Relaxed structures: InAs/Al0.875Ga0.125As0.1875Sb0.8125 on InP(001)

Each layer is strained to the substrate's lattice, and an alloy is one quasirandom cell.

Bulk Al0.875Ga0.125As0.1875Sb0.8125, strained in its (001) plane (14 Al, 3 As, 2 Ga and 13 Sb atoms), relaxed in r2SCAN+rVV10:
32
Lattice="8.3226 0 0 0 8.3226 0 0 0 12.4635" pbc="T T T"
Al 4.144 4.146 0.771
Al 0.017 4.161 0.75
Al 0.102 0.007 0.873
Al 4.054 0.023 0.89
As 2.061 0.031 2.371
Sb 6.255 0.023 2.36
Sb 2.066 4.138 2.37
Sb 6.257 4.129 2.366
Al 2.072 6.346 3.805
Al 1.984 1.985 3.907
Al 6.242 6.253 3.92
Al 6.358 2.056 4.021
Sb 4.133 2.038 5.446
As 0.047 2.038 5.462
Sb 0.033 6.266 5.464
Sb 4.12 6.284 5.455
Ga 0.023 4.062 6.907
Al 0.094 0.096 7.007
Al 4.15 4.154 6.98
Al 4.057 0.008 7.106
As 2.05 0.015 8.531
Sb 6.262 0.02 8.543
Sb 2.06 4.148 8.539
Sb 6.27 4.138 8.544
Al 2.075 1.975 10.021
Al 2.061 6.35 10.008
Al 6.26 6.26 10.132
Ga 6.245 2.062 10.151
Sb 0.037 2.043 11.674
Sb 4.122 2.045 11.668
Sb 0.042 6.287 11.687
Sb 4.12 6.283 11.682

A superlattice of the two layers (22 Al, 29 As, 2 Ga, 24 In and 19 Sb atoms), relaxed in r2SCAN:
96
Lattice="8.3226 0 0 0 8.3226 0 0 0 37.6135" pbc="T T T"
In 8.32 0.075 0.742
In 0.032 4.076 0.707
In 4.132 4.153 0.812
In 4.17 0.01 0.85
As 6.272 4.141 2.316
As 2.053 0.018 2.367
As 6.276 0.019 2.374
As 2.051 4.139 2.373
In 2.055 6.242 3.929
In 6.272 6.226 3.913
In 2.078 2.076 3.971
In 6.247 2.097 3.953
As 4.167 2.083 5.533
As 8.319 2.083 5.544
As 4.167 6.238 5.482
As 8.32 6.238 5.535
In 0.001 4.162 7.119
In 4.162 4.175 7.097
In 4.164 8.308 7.092
In 8.321 8.32 7.114
As 2.087 4.164 8.688
As 6.237 4.164 8.687
As 2.087 8.319 8.688
As 6.237 8.318 8.687
In 2.083 2.082 10.27
In 6.241 2.08 10.265
In 2.082 6.239 10.274
In 6.242 6.241 10.269
As 4.165 2.085 11.851
As 8.32 2.085 11.853
As 4.165 6.237 11.851
As 8.319 6.236 11.851
In 4.16 -0.001 13.42
In 4.178 4.161 13.439
In 8.306 4.164 13.445
In 0.001 8.319 13.426
As 2.085 4.167 14.999
As 2.085 8.315 15.001
As 6.238 8.316 15.001
As 6.237 4.166 15.057
In 2.08 2.083 16.562
In 6.239 2.05 16.602
In 2.097 6.237 16.586
In 6.226 6.271 16.624
As 0.017 2.061 18.176
As 4.139 2.058 18.185
As 0.019 6.263 18.184
As 4.142 6.261 18.241
Al 4.164 4.133 19.524
Al 8.316 4.161 19.48
Al 0.094 0.002 19.555
Al 4.06 0.027 19.6
As 2.054 0.03 21.064
Sb 6.262 0.026 21.072
Sb 2.058 4.137 21.084
Sb 6.261 4.126 21.123
Al 2.068 6.351 22.509
Al 1.98 1.979 22.612
Al 6.241 6.265 22.644
Al 6.362 2.044 22.75
As 0.053 2.032 24.183
Sb 4.128 2.035 24.162
Sb 0.036 6.27 24.179
Sb 4.113 6.29 24.169
Ga 0.026 4.062 25.621
Al 0.095 0.093 25.73
Al 4.148 4.157 25.693
Al 4.054 0.009 25.825
As 2.05 0.015 27.252
Sb 6.26 0.018 27.264
Sb 2.061 4.15 27.259
Sb 6.27 4.141 27.259
Al 2.072 1.974 28.74
Al 2.061 6.353 28.729
Ga 6.245 2.064 28.87
Al 6.261 6.259 28.855
Sb 0.038 2.042 30.398
Sb 4.118 2.043 30.387
Sb 0.045 6.294 30.411
Sb 4.118 6.288 30.403
Al 4.13 4.147 31.947
Al 0.031 4.165 31.931
Al 0.097 0.01 32.071
Al 4.056 0.025 32.079
Sb 6.254 4.13 33.514
As 2.065 0.037 33.565
Sb 6.248 0.025 33.565
Sb 2.069 4.142 33.573
Al 2.083 6.359 35.008
Al 1.987 1.982 35.117
Al 6.229 6.226 35.095
Al 6.357 2.087 35.198
As 0.032 2.058 36.622
Sb 4.15 2.063 36.63
Sb 0.02 6.255 36.62
Sb 4.131 6.262 36.644
